Relaxed structures: P21/m Pt6Si5(001) on I41/amd NbBO4(100)

3 cells of Pt6Si5(001) on 2 of NbBO4(100), with [100] along [010]; the film is strained by +3.9% and +0.7% in the plane and −1.5% along its normal. The learned potential PET-MAD placed the film on the substrate, for up to three pairs of terminations. DFT then relaxed up to 6 Å on each side of the interface, with the rest of the substrate held and the rest of the film rigid, and the same atoms of each slab alone.

The interface (24 B, 24 Nb, 96 O, 36 Pt and 30 Si atoms), relaxed in r2SCAN+rVV10:
210
Lattice="0 6.2162 0 -10.9643 0 0 0 0 46.08" pbc="T T F"
O -5.769 0 6.671
O -0.287 0 6.671
O -6.566 3.107 6.672
O -1.083 3.107 6.672
O -7.841 1.085 7.622
O -2.359 1.085 7.622
O -9.975 2.02 7.621
O -4.492 2.02 7.621
B -5.503 3.105 7.64
B -0.021 3.105 7.64
O -9.976 4.192 7.619
O -4.494 4.192 7.619
O -7.841 5.128 7.619
O -2.359 5.128 7.619
B -6.832 6.214 7.641
B -1.349 6.214 7.641
Nb -8.135 3.107 7.795
Nb -2.653 3.107 7.795
Nb -9.681 6.213 7.794
Nb -4.199 6.213 7.794
O -6.385 3.106 8.899
O -0.903 3.106 8.899
O -5.949 6.214 8.897
O -0.467 6.214 8.897
O -8.618 3.109 9.754
O -3.136 3.109 9.754
O -9.196 6.215 9.754
O -3.714 6.215 9.754
Nb -5.493 0 10.872
Nb -0.011 0 10.872
O -7.276 1.111 10.88
O -1.794 1.111 10.88
O -10.539 1.996 10.881
O -5.057 1.996 10.881
B -9.589 3.107 10.876
Nb -6.841 3.108 10.873
B -4.107 3.107 10.876
Nb -1.359 3.108 10.873
O -10.54 4.22 10.882
O -5.058 4.22 10.882
O -7.276 5.104 10.882
O -1.794 5.104 10.882
B -8.228 6.215 10.876
B -2.746 6.215 10.876
O -9.182 0 11.983
O -3.699 0 11.983
O -8.635 3.108 11.983
O -3.153 3.108 11.983
O -5.894 0 12.869
O -0.412 0 12.869
O -6.44 3.108 12.869
O -0.958 3.108 12.869
Nb -9.594 0 13.98
B -6.853 0 13.98
Nb -4.112 0 13.98
B -1.371 0 13.98
O -7.811 1.111 13.98
O -2.329 1.111 13.98
O -10.006 1.997 13.98
O -4.524 1.997 13.98
Nb -8.223 3.108 13.98
B -5.482 3.108 13.98
Nb -2.741 3.108 13.98
B 0 3.108 13.98
O -10.006 4.219 13.98
O -4.524 4.219 13.98
O -7.811 5.105 13.98
O -2.329 5.105 13.98
O -5.894 0 15.091
O -0.412 0 15.091
O -6.44 3.108 15.091
O -0.958 3.108 15.091
O -9.182 0 15.977
O -3.699 0 15.977
O -8.635 3.108 15.977
O -3.153 3.108 15.977
B -8.223 0 17.088
Nb -5.482 0 17.088
B -2.741 0 17.088
Nb 0 0 17.088
O -7.265 1.111 17.088
O -1.783 1.111 17.088
O -10.552 1.997 17.088
O -5.07 1.997 17.088
B -9.594 3.108 17.088
Nb -6.853 3.108 17.088
B -4.112 3.108 17.088
Nb -1.371 3.108 17.088
O -10.552 4.219 17.088
O -5.07 4.219 17.088
O -7.265 5.105 17.088
O -1.783 5.105 17.088
O -9.182 0 18.2
O -3.699 0 18.2
O -8.635 3.108 18.2
O -3.153 3.108 18.2
O -5.894 0 19.085
O -0.412 0 19.085
O -6.44 3.108 19.085
O -0.958 3.108 19.085
O -7.808 1.112 20.203
O -2.331 1.108 20.227
O -10.011 1.998 20.205
O -4.526 1.996 20.211
Nb -8.233 3.113 20.184
B -5.484 3.109 20.188
Nb -2.736 3.11 20.189
B 0 3.111 20.198
O -10.011 4.215 20.177
O -4.521 4.214 20.19
O -7.81 5.105 20.17
O -2.33 5.11 20.204
Nb -9.6 6.215 20.188
B -6.854 6.213 20.191
Nb -4.108 6.211 20.219
B -1.367 6.215 20.212
O -6.465 3.141 21.284
O -0.954 3.119 21.309
O -5.884 6.182 21.304
O -0.417 6.212 21.326
O -9.179 6.101 22.139
O -8.658 3.135 22.206
O -3.156 3.178 22.201
O -3.684 6.168 22.297
O -7.325 1.088 23.11
O -5.072 1.983 23.053
B -4.186 3.124 23.211
Nb -5.518 0.028 23.323
O -10.56 1.987 23.316
Nb -6.874 3.044 23.262
B -9.616 3.095 23.3
Nb -1.419 3.076 23.307
O -10.563 4.183 23.338
O -5.162 4.2 23.326
Nb -10.889 6.194 23.326
B -8.264 6.176 23.293
O -7.253 5.107 23.437
O -1.757 5.087 23.431
B -2.731 6.158 23.415
O -1.802 1.083 23.499
O -9.224 0.002 24.351
O -8.607 3.108 24.441
O -3.393 3.117 24.436
O -3.73 6.077 24.562
Pt -6.147 1.429 25.844
Si -0.605 3.549 25.844
Si -4.141 2.74 25.916
Si -8.282 2.404 25.956
Si -3.808 0.298 26.217
Si -0.343 5.764 26.632
Pt -10.329 1.711 26.709
Pt -2.083 1.929 26.828
Si -7.426 5.857 26.873
Pt -7.447 3.522 27.968
Pt -2.388 5.751 27.951
Pt -5.351 5.996 28.003
Pt -4 3.507 28.104
Pt -0.368 3.755 28.246
Pt -9.318 5.832 28.168
Si -5.702 2.052 28.848
Si -9.298 2.101 28.884
Si -2.065 2.221 29.165
Si -7.471 5.235 29.749
Si -3.854 5.24 29.855
Si -0.178 5.342 29.924
Pt -5.716 0.401 30.749
Pt -7.455 2.892 30.718
Pt -9.27 0.437 30.816
Pt -1.997 0.421 30.765
Pt -3.806 2.877 30.796
Pt -0.101 2.868 30.797
Si -9.291 4.276 31.776
Si -5.636 4.276 31.776
Si -1.981 4.276 31.776
Si -7.463 1.202 32.585
Si -3.809 1.202 32.585
Si -0.154 1.202 32.585
Pt -7.463 3.647 33.422
Pt -3.809 3.647 33.422
Pt -0.154 3.647 33.422
Pt -9.29 5.986 33.502
Pt -5.636 5.986 33.502
Pt -1.981 5.986 33.502
Si -9.291 3.361 34.962
Si -5.637 3.361 34.962
Si -1.982 3.361 34.962
Pt -7.464 1.501 35.079
Pt -3.809 1.501 35.079
Pt -0.154 1.501 35.079
Si -9.289 6.138 35.871
Si -5.634 6.138 35.871
Si -1.98 6.138 35.871
Pt -9.285 4.144 37.185
Pt -5.63 4.144 37.185
Pt -1.975 4.144 37.185
Pt -7.463 0.228 37.514
Pt -3.808 0.228 37.514
Pt -0.153 0.228 37.514
Si -7.455 2.607 37.469
Si -3.801 2.607 37.469
Si -0.146 2.607 37.469
Pt -9.287 1.928 38.962
Pt -5.632 1.928 38.962
Pt -1.977 1.928 38.962
Pt -7.454 4.309 39.392
Pt -3.799 4.309 39.392
Pt -0.144 4.309 39.392
Si -9.28 5.806 39.4
Si -5.625 5.806 39.4
Si -1.97 5.806 39.4

The strained slab of P21/m Pt6Si5(001) alone (36 Pt and 30 Si atoms), relaxed in r2SCAN+rVV10:
66
Lattice="0 6.2162 0 -10.9643 0 0 0 0 26.88" pbc="T T F"
Pt -6.078 0.9 6.617
Si -0.646 3.554 6.585
Si -4.399 2.549 6.833
Si -8.047 2.03 7.081
Si -3.807 0.046 7.184
Pt -10.322 1.669 7.183
Pt -2.186 1.923 7.413
Si -0.401 5.732 7.506
Si -7.416 5.548 7.797
Pt -7.559 3.443 8.983
Pt -4 3.439 8.98
Pt -2.336 5.848 8.971
Pt -9.395 5.91 8.999
Pt -5.396 5.95 9.037
Pt -0.372 3.605 9.077
Si -9.48 2.072 9.645
Si -5.74 2.049 9.769
Si -2.124 2.08 9.865
Si -7.577 5.256 10.672
Si -0.257 5.266 10.731
Si -3.896 5.167 10.778
Pt -9.394 0.418 11.68
Pt -5.783 0.392 11.689
Pt -2.058 0.391 11.68
Pt -3.858 2.833 11.682
Pt -7.52 2.884 11.666
Pt -0.204 2.857 11.691
Si -9.358 4.247 12.668
Si -5.704 4.247 12.668
Si -2.049 4.247 12.668
Si -7.531 1.173 13.477
Si -3.876 1.173 13.477
Si -0.222 1.173 13.477
Pt -7.531 3.618 14.314
Pt -3.876 3.618 14.314
Pt -0.222 3.618 14.314
Pt -9.358 5.958 14.394
Pt -5.703 5.958 14.394
Pt -2.048 5.958 14.394
Si -9.359 3.333 15.854
Si -5.704 3.333 15.854
Si -2.05 3.333 15.854
Pt -7.532 1.472 15.97
Pt -3.877 1.472 15.97
Pt -0.222 1.472 15.97
Si -9.357 6.109 16.763
Si -5.702 6.109 16.763
Si -2.047 6.109 16.763
Pt -9.353 4.116 18.077
Pt -5.698 4.116 18.077
Pt -2.043 4.116 18.077
Pt -7.53 0.2 18.405
Pt -3.876 0.2 18.405
Pt -0.221 0.2 18.405
Si -7.523 2.579 18.361
Si -3.868 2.579 18.361
Si -0.214 2.579 18.361
Pt -9.354 1.9 19.853
Pt -5.7 1.9 19.853
Pt -2.045 1.9 19.853
Pt -7.522 4.281 20.284
Pt -3.867 4.281 20.284
Pt -0.212 4.281 20.284
Si -9.347 5.778 20.291
Si -5.693 5.778 20.291
Si -2.038 5.778 20.291

The interface (24 B, 24 Nb, 96 O, 36 Pt and 30 Si atoms), relaxed in r2SCAN+rVV10:
210
Lattice="0 6.2162 0 -10.9643 0 0 0 0 46.08" pbc="T T F"
O -5.769 0 6.627
O -0.287 0 6.627
O -6.566 3.107 6.627
O -1.083 3.107 6.627
O -7.841 1.085 7.577
O -2.359 1.085 7.577
O -9.975 2.02 7.577
O -4.492 2.02 7.577
B -5.503 3.105 7.596
B -0.021 3.105 7.596
O -9.976 4.192 7.575
O -4.494 4.192 7.575
O -7.841 5.128 7.575
O -2.359 5.128 7.575
B -6.832 6.214 7.596
B -1.349 6.214 7.596
Nb -9.681 6.213 7.75
Nb -4.199 6.213 7.75
Nb -8.135 3.107 7.75
Nb -2.653 3.107 7.75
O -6.385 3.106 8.855
O -0.903 3.106 8.855
O -5.949 6.214 8.853
O -0.467 6.214 8.853
O -8.618 3.109 9.71
O -3.136 3.109 9.71
O -9.196 6.215 9.71
O -3.714 6.215 9.71
Nb -5.493 0 10.828
Nb -0.011 0 10.828
O -7.276 1.111 10.836
O -1.794 1.111 10.836
O -10.539 1.996 10.837
O -5.057 1.996 10.837
B -9.589 3.107 10.832
Nb -6.841 3.108 10.828
B -4.107 3.107 10.832
Nb -1.359 3.108 10.828
O -10.54 4.22 10.837
O -5.058 4.22 10.837
O -7.276 5.104 10.837
O -1.794 5.104 10.837
B -8.228 6.215 10.832
B -2.746 6.215 10.832
O -9.182 0 11.939
O -3.699 0 11.939
O -8.635 3.108 11.939
O -3.153 3.108 11.939
O -5.894 0 12.825
O -0.412 0 12.825
O -6.44 3.108 12.825
O -0.958 3.108 12.825
Nb -9.594 0 13.936
B -6.853 0 13.936
Nb -4.112 0 13.936
B -1.371 0 13.936
O -7.811 1.111 13.936
O -2.329 1.111 13.936
O -10.006 1.997 13.936
O -4.524 1.997 13.936
Nb -8.223 3.108 13.936
B -5.482 3.108 13.936
Nb -2.741 3.108 13.936
B 0 3.108 13.936
O -10.006 4.219 13.936
O -4.524 4.219 13.936
O -7.811 5.105 13.936
O -2.329 5.105 13.936
O -5.894 0 15.047
O -0.412 0 15.047
O -6.44 3.108 15.047
O -0.958 3.108 15.047
O -9.182 0 15.933
O -3.699 0 15.933
O -8.635 3.108 15.933
O -3.153 3.108 15.933
B -8.223 0 17.044
Nb -5.482 0 17.044
B -2.741 0 17.044
Nb 0 0 17.044
O -7.265 1.111 17.044
O -1.783 1.111 17.044
O -10.552 1.997 17.044
O -5.07 1.997 17.044
B -9.594 3.108 17.044
Nb -6.853 3.108 17.044
B -4.112 3.108 17.044
Nb -1.371 3.108 17.044
O -10.552 4.219 17.044
O -5.07 4.219 17.044
O -7.265 5.105 17.044
O -1.783 5.105 17.044
O -9.182 0 18.155
O -3.699 0 18.155
O -8.635 3.108 18.155
O -3.153 3.108 18.155
O -5.894 0 19.041
O -0.412 0 19.041
O -6.44 3.108 19.041
O -0.958 3.108 19.041
B -6.863 0.001 20.14
Nb -4.098 0.002 20.139
O -2.323 1.117 20.137
O -10.011 2.003 20.144
Nb -8.238 3.11 20.14
B -5.476 3.11 20.135
Nb -9.614 0.004 20.183
B -1.356 0.005 20.171
O -7.814 1.113 20.156
O -4.521 2.003 20.153
Nb -2.735 3.109 20.151
B -0.002 3.108 20.157
O -10.016 4.219 20.161
O -4.521 4.219 20.154
O -7.817 5.107 20.164
O -2.319 5.104 20.152
O -5.883 0 21.245
O -6.455 3.11 21.238
O -0.422 0.02 21.286
O -0.955 3.092 21.282
O -3.647 0.031 22.112
O -9.177 0.033 22.175
O -8.664 3.088 22.159
O -3.144 3.128 22.173
Nb -5.45 0.026 23.196
O -5.083 2.016 23.18
Nb -6.863 3.107 23.193
B -4.152 3.14 23.22
O -10.561 4.233 23.249
O -5.115 4.228 23.201
B -8.217 0.006 23.281
B -2.743 0.028 23.282
O -7.241 1.12 23.289
B -9.603 3.146 23.286
Nb -1.399 3.152 23.28
O -7.231 5.125 23.276
O -1.791 5.131 23.322
Nb -10.91 0.02 23.396
O -1.792 1.155 23.398
O -10.556 2.038 23.415
O -3.788 0.023 24.293
O -8.585 3.209 24.375
O -3.342 3.2 24.424
O -9.097 6.194 24.408
Si -8.075 3.313 26.046
Si -4.135 3.263 26.018
Pt -0.591 5.74 26.122
Pt -4.346 5.681 26.226
Pt -6.136 1.93 26.256
Si -0.635 3.369 26.308
Pt -7.956 5.733 26.263
Pt -2.339 1.739 26.506
Pt -9.849 1.793 26.506
Si -9.8 5.909 27.726
Si -2.481 5.888 27.711
Si -6.141 6.113 27.692
Si -6.134 2.637 28.532
Si -2.504 2.643 28.623
Si -9.774 2.658 28.638
Pt -7.941 4.409 28.63
Pt -4.345 4.421 28.61
Pt -0.678 4.448 28.594
Pt -9.8 6.13 30.099
Pt -6.138 6.133 30.091
Pt -2.491 6.131 30.101
Pt -7.947 2.199 30.173
Pt -4.327 2.22 30.171
Pt -0.657 2.244 30.187
Si -7.967 4.676 31.021
Si -4.312 4.676 31.021
Si -0.657 4.676 31.021
Si -9.794 1.602 31.83
Si -6.139 1.602 31.83
Si -2.485 1.602 31.83
Pt -9.793 5.461 32.802
Pt -6.139 5.461 32.802
Pt -2.484 5.461 32.802
Pt -7.967 2.966 32.878
Pt -4.312 2.966 32.878
Pt -0.658 2.966 32.878
Si -7.966 0.61 33.849
Si -4.312 0.61 33.849
Si -0.657 0.61 33.849
Si -9.794 3.752 34.657
Si -6.139 3.752 34.657
Si -2.484 3.752 34.657
Pt -9.794 0.038 35.51
Pt -6.14 0.038 35.51
Pt -2.485 0.038 35.51
Pt -7.967 2.312 35.59
Pt -4.312 2.312 35.59
Pt -0.657 2.312 35.59
Pt -9.799 4.04 37.054
Pt -6.144 4.04 37.054
Pt -2.49 4.04 37.054
Si -7.967 5.761 37.113
Si -4.312 5.761 37.113
Si -0.658 5.761 37.113
Si -7.957 2.371 37.989
Si -4.303 2.371 37.989
Si -0.648 2.371 37.989
Pt -7.959 0.321 39.33
Pt -4.304 0.321 39.33
Pt -0.649 0.321 39.33
Pt -9.784 2.613 39.431
Pt -6.129 2.613 39.431
Pt -2.474 2.613 39.431
Si -9.785 5.021 39.353
Si -6.13 5.021 39.353
Si -2.475 5.021 39.353

The strained slab of P21/m Pt6Si5(001) alone (36 Pt and 30 Si atoms), relaxed in r2SCAN+rVV10:
66
Lattice="0 6.2162 0 -10.9643 0 0 0 0 26.88" pbc="T T F"
Si -7.998 3.521 6.901
Si -4.343 3.521 6.901
Si -0.689 3.521 6.901
Pt -7.998 5.934 6.88
Pt -4.344 5.934 6.88
Pt -0.689 5.934 6.88
Pt -9.826 2.01 6.959
Pt -6.171 2.01 6.959
Pt -2.516 2.01 6.959
Si -9.826 6.173 8.294
Si -6.171 6.173 8.294
Si -2.516 6.173 8.294
Si -9.826 2.795 9.172
Si -6.171 2.795 9.172
Si -2.517 2.795 9.172
Pt -7.999 4.506 9.236
Pt -4.344 4.506 9.236
Pt -0.689 4.506 9.236
Pt -9.826 0.002 10.681
Pt -6.171 0.002 10.681
Pt -2.517 0.002 10.681
Pt -7.998 2.281 10.779
Pt -4.344 2.281 10.779
Pt -0.689 2.281 10.779
Si -7.998 4.759 11.625
Si -4.344 4.759 11.625
Si -0.689 4.759 11.625
Si -9.826 1.685 12.435
Si -6.171 1.685 12.435
Si -2.516 1.685 12.435
Pt -9.825 5.544 13.406
Pt -6.17 5.544 13.406
Pt -2.515 5.544 13.406
Pt -7.999 3.049 13.482
Pt -4.344 3.049 13.482
Pt -0.689 3.049 13.482
Si -7.998 0.693 14.453
Si -4.343 0.693 14.453
Si -0.689 0.693 14.453
Si -9.826 3.835 15.261
Si -6.171 3.835 15.261
Si -2.516 3.835 15.261
Pt -9.826 0.121 16.115
Pt -6.171 0.121 16.115
Pt -2.517 0.121 16.115
Pt -7.998 2.394 16.194
Pt -4.344 2.394 16.194
Pt -0.689 2.394 16.194
Pt -9.831 4.123 17.658
Pt -6.176 4.123 17.658
Pt -2.521 4.123 17.658
Si -7.999 5.844 17.717
Si -4.344 5.844 17.717
Si -0.689 5.844 17.717
Si -7.989 2.454 18.593
Si -4.334 2.454 18.593
Si -0.679 2.454 18.593
Pt -7.991 0.404 19.934
Pt -4.336 0.404 19.934
Pt -0.681 0.404 19.934
Pt -9.815 2.696 20.035
Pt -6.161 2.696 20.035
Pt -2.506 2.696 20.035
Si -9.817 5.104 19.957
Si -6.162 5.104 19.957
Si -2.507 5.104 19.957

The interface (24 B, 24 Nb, 96 O, 36 Pt and 30 Si atoms), relaxed in r2SCAN+rVV10:
210
Lattice="0 6.2162 0 -10.9643 0 0 0 0 46.08" pbc="T T F"
O -5.769 0 6.503
O -0.287 0 6.503
O -6.566 3.107 6.504
O -1.083 3.107 6.504
O -7.841 1.085 7.453
O -2.359 1.085 7.453
O -9.975 2.02 7.453
O -4.492 2.02 7.453
B -5.503 3.105 7.472
B -0.021 3.105 7.472
O -9.976 4.192 7.451
O -4.494 4.192 7.451
O -7.841 5.128 7.451
O -2.359 5.128 7.451
B -6.832 6.214 7.473
B -1.349 6.214 7.473
Nb -8.135 3.107 7.627
Nb -2.653 3.107 7.627
Nb -9.681 6.213 7.626
Nb -4.199 6.213 7.626
O -6.385 3.106 8.731
O -0.903 3.106 8.731
O -5.949 6.214 8.729
O -0.467 6.214 8.729
O -8.618 3.109 9.586
O -3.136 3.109 9.586
O -9.196 6.215 9.586
O -3.714 6.215 9.586
Nb -5.493 0 10.704
Nb -0.011 0 10.704
O -7.276 1.111 10.712
O -1.794 1.111 10.712
O -10.539 1.996 10.713
O -5.057 1.996 10.713
B -9.589 3.107 10.708
Nb -6.841 3.108 10.705
B -4.107 3.107 10.708
Nb -1.359 3.108 10.705
O -10.54 4.22 10.713
O -5.058 4.22 10.713
O -7.276 5.104 10.713
O -1.794 5.104 10.713
B -8.228 6.215 10.708
B -2.746 6.215 10.708
O -9.182 0 11.815
O -3.699 0 11.815
O -8.635 3.108 11.815
O -3.153 3.108 11.815
O -5.894 0 12.701
O -0.412 0 12.701
O -6.44 3.108 12.701
O -0.958 3.108 12.701
Nb -9.594 0 13.812
B -6.853 0 13.812
Nb -4.112 0 13.812
B -1.371 0 13.812
O -7.811 1.111 13.812
O -2.329 1.111 13.812
O -10.006 1.997 13.812
O -4.524 1.997 13.812
Nb -8.223 3.108 13.812
B -5.482 3.108 13.812
Nb -2.741 3.108 13.812
B 0 3.108 13.812
O -10.006 4.219 13.812
O -4.524 4.219 13.812
O -7.811 5.105 13.812
O -2.329 5.105 13.812
O -5.894 0 14.923
O -0.412 0 14.923
O -6.44 3.108 14.923
O -0.958 3.108 14.923
O -9.182 0 15.809
O -3.699 0 15.809
O -8.635 3.108 15.809
O -3.153 3.108 15.809
B -8.223 0 16.921
Nb -5.482 0 16.921
B -2.741 0 16.921
Nb 0 0 16.921
O -7.265 1.111 16.921
O -1.783 1.111 16.921
O -10.552 1.997 16.921
O -5.07 1.997 16.921
B -9.594 3.108 16.921
Nb -6.853 3.108 16.921
B -4.112 3.108 16.921
Nb -1.371 3.108 16.921
O -10.552 4.219 16.921
O -5.07 4.219 16.921
O -7.265 5.105 16.921
O -1.783 5.105 16.921
O -9.182 0 18.032
O -3.699 0 18.032
O -8.635 3.108 18.032
O -3.153 3.108 18.032
O -5.894 0 18.917
O -0.412 0 18.917
O -6.44 3.108 18.917
O -0.958 3.108 18.917
O -7.81 1.094 20.044
O -2.328 1.103 20.036
O -10.013 1.983 20.046
O -4.53 1.979 20.043
B -10.962 3.098 20.027
B -5.493 3.095 20.041
Nb -2.75 3.098 20.024
O -10.012 4.205 20.026
O -4.522 4.201 20.01
O -7.817 5.097 20.01
O -2.326 5.096 20.004
Nb -9.603 6.202 20.026
B -6.859 6.197 20.013
Nb -4.102 6.197 20.012
B -1.371 6.207 20.029
Nb -8.217 3.098 20.054
O -0.967 3.106 21.15
O -5.872 6.141 21.11
O -0.427 6.188 21.143
O -6.446 3.113 21.15
O -8.665 3.125 22.041
O -3.175 3.159 22.013
O -9.19 6.108 22.031
O -3.677 6.127 22.024
O -7.253 1.06 22.892
O -5.033 1.95 23.049
O -1.782 1.062 23.12
Nb -1.411 3.074 23.118
B -8.168 6.16 23.053
Nb -5.469 6.209 23.067
B -2.724 6.171 23.133
O -10.564 1.965 23.192
Nb -6.886 3.029 23.214
B -9.575 3.079 23.2
B -4.1 3.07 23.171
O -7.199 5.074 23.16
O -1.77 5.077 23.217
Nb -10.933 6.171 23.151
O -10.57 4.178 23.293
O -5.085 4.154 23.327
O -3.071 3.01 24.219
O -3.733 6.177 24.238
O -8.613 3.01 24.268
O -8.981 6.192 24.266
Si -8.198 0.185 25.8
Si -4.194 0.286 25.859
Si -0.647 0.261 25.9
Pt -6.239 1.551 25.869
Pt -9.889 1.908 26.143
Pt -2.408 1.903 26.055
Pt -7.794 4.127 26.455
Pt -0.67 4.162 26.489
Pt -4.39 4.207 26.581
Pt -9.747 5.792 27.802
Pt -2.474 5.875 27.809
Pt -6.138 5.879 27.945
Si -9.764 3.435 28.032
Si -2.508 3.482 28.027
Si -6.141 3.449 28.056
Pt -7.934 1.897 28.207
Pt -4.338 1.901 28.186
Pt -0.676 1.929 28.247
Si -7.973 6.148 29.516
Si -0.637 6.146 29.492
Si -4.314 6.161 29.514
Pt -9.793 4.617 30.326
Pt -6.146 4.569 30.341
Pt -2.501 4.622 30.306
Si -7.975 2.69 30.406
Si -4.316 2.709 30.396
Si -0.664 2.703 30.423
Pt -7.973 0.079 31.891
Pt -4.318 0.079 31.891
Pt -0.663 0.079 31.891
Pt -9.8 2.419 31.971
Pt -6.145 2.419 31.971
Pt -2.49 2.419 31.971
Si -9.8 4.863 32.809
Si -6.145 4.863 32.809
Si -2.49 4.863 32.809
Si -7.972 1.79 33.619
Si -4.317 1.79 33.619
Si -0.663 1.79 33.619
Pt -7.972 5.649 34.59
Pt -4.317 5.649 34.59
Pt -0.662 5.649 34.59
Pt -9.8 3.153 34.666
Pt -6.145 3.153 34.666
Pt -2.491 3.153 34.666
Si -9.797 0.753 35.627
Si -6.142 0.753 35.627
Si -2.488 0.753 35.627
Si -7.968 3.908 36.5
Si -4.313 3.908 36.5
Si -0.658 3.908 36.5
Pt -7.972 0.028 37.345
Pt -4.317 0.028 37.345
Pt -0.662 0.028 37.345
Pt -9.796 2.455 37.276
Pt -6.141 2.455 37.276
Pt -2.487 2.455 37.276
Pt -7.968 4.022 39.015
Pt -4.313 4.022 39.015
Pt -0.658 4.022 39.015
Si -9.795 6.04 38.98
Si -6.14 6.04 38.98
Si -2.485 6.04 38.98
Si -9.795 2.439 39.633
Si -6.141 2.439 39.633
Si -2.486 2.439 39.633

The strained slab of P21/m Pt6Si5(001) alone (36 Pt and 30 Si atoms), relaxed in r2SCAN+rVV10:
66
Lattice="0 6.2162 0 -10.9643 0 0 0 0 26.88" pbc="T T F"
Si -8.028 0.147 6.585
Si -4.374 0.147 6.585
Si -0.719 0.147 6.585
Pt -9.856 1.627 6.662
Pt -6.201 1.627 6.662
Pt -2.546 1.628 6.662
Pt -8.028 4.045 7.075
Pt -4.373 4.045 7.076
Pt -0.719 4.045 7.076
Pt -9.855 5.73 8.52
Pt -6.2 5.73 8.52
Pt -2.545 5.731 8.52
Si -9.855 3.353 8.572
Si -6.2 3.353 8.572
Si -2.546 3.353 8.573
Pt -8.028 1.816 8.84
Pt -4.373 1.816 8.84
Pt -0.718 1.816 8.84
Si -8.028 6.06 10.165
Si -4.373 6.06 10.165
Si -0.718 6.06 10.165
Si -8.028 2.613 11.042
Si -4.373 2.613 11.042
Si -0.719 2.612 11.042
Pt -9.857 4.484 10.97
Pt -6.202 4.484 10.97
Pt -2.547 4.483 10.97
Pt -8.028 6.184 12.532
Pt -4.374 6.184 12.532
Pt -0.719 6.184 12.532
Pt -9.855 2.308 12.612
Pt -6.201 2.308 12.612
Pt -2.546 2.308 12.612
Si -9.856 4.752 13.45
Si -6.201 4.752 13.45
Si -2.546 4.752 13.45
Si -8.028 1.678 14.26
Si -4.373 1.678 14.26
Si -0.719 1.678 14.26
Pt -8.027 5.537 15.231
Pt -4.372 5.537 15.231
Pt -0.718 5.537 15.231
Pt -9.856 3.042 15.307
Pt -6.201 3.042 15.307
Pt -2.546 3.042 15.307
Si -9.853 0.642 16.269
Si -6.198 0.642 16.269
Si -2.543 0.642 16.269
Si -8.024 3.796 17.141
Si -4.369 3.796 17.141
Si -0.714 3.796 17.141
Pt -9.852 2.344 17.918
Pt -6.197 2.344 17.918
Pt -2.542 2.344 17.918
Pt -8.027 6.133 17.986
Pt -4.373 6.133 17.986
Pt -0.718 6.133 17.986
Si -9.851 5.929 19.621
Si -6.196 5.929 19.621
Si -2.541 5.929 19.621
Pt -8.023 3.91 19.657
Pt -4.369 3.91 19.657
Pt -0.714 3.91 19.657
Si -9.851 2.327 20.274
Si -6.196 2.327 20.274
Si -2.542 2.327 20.274
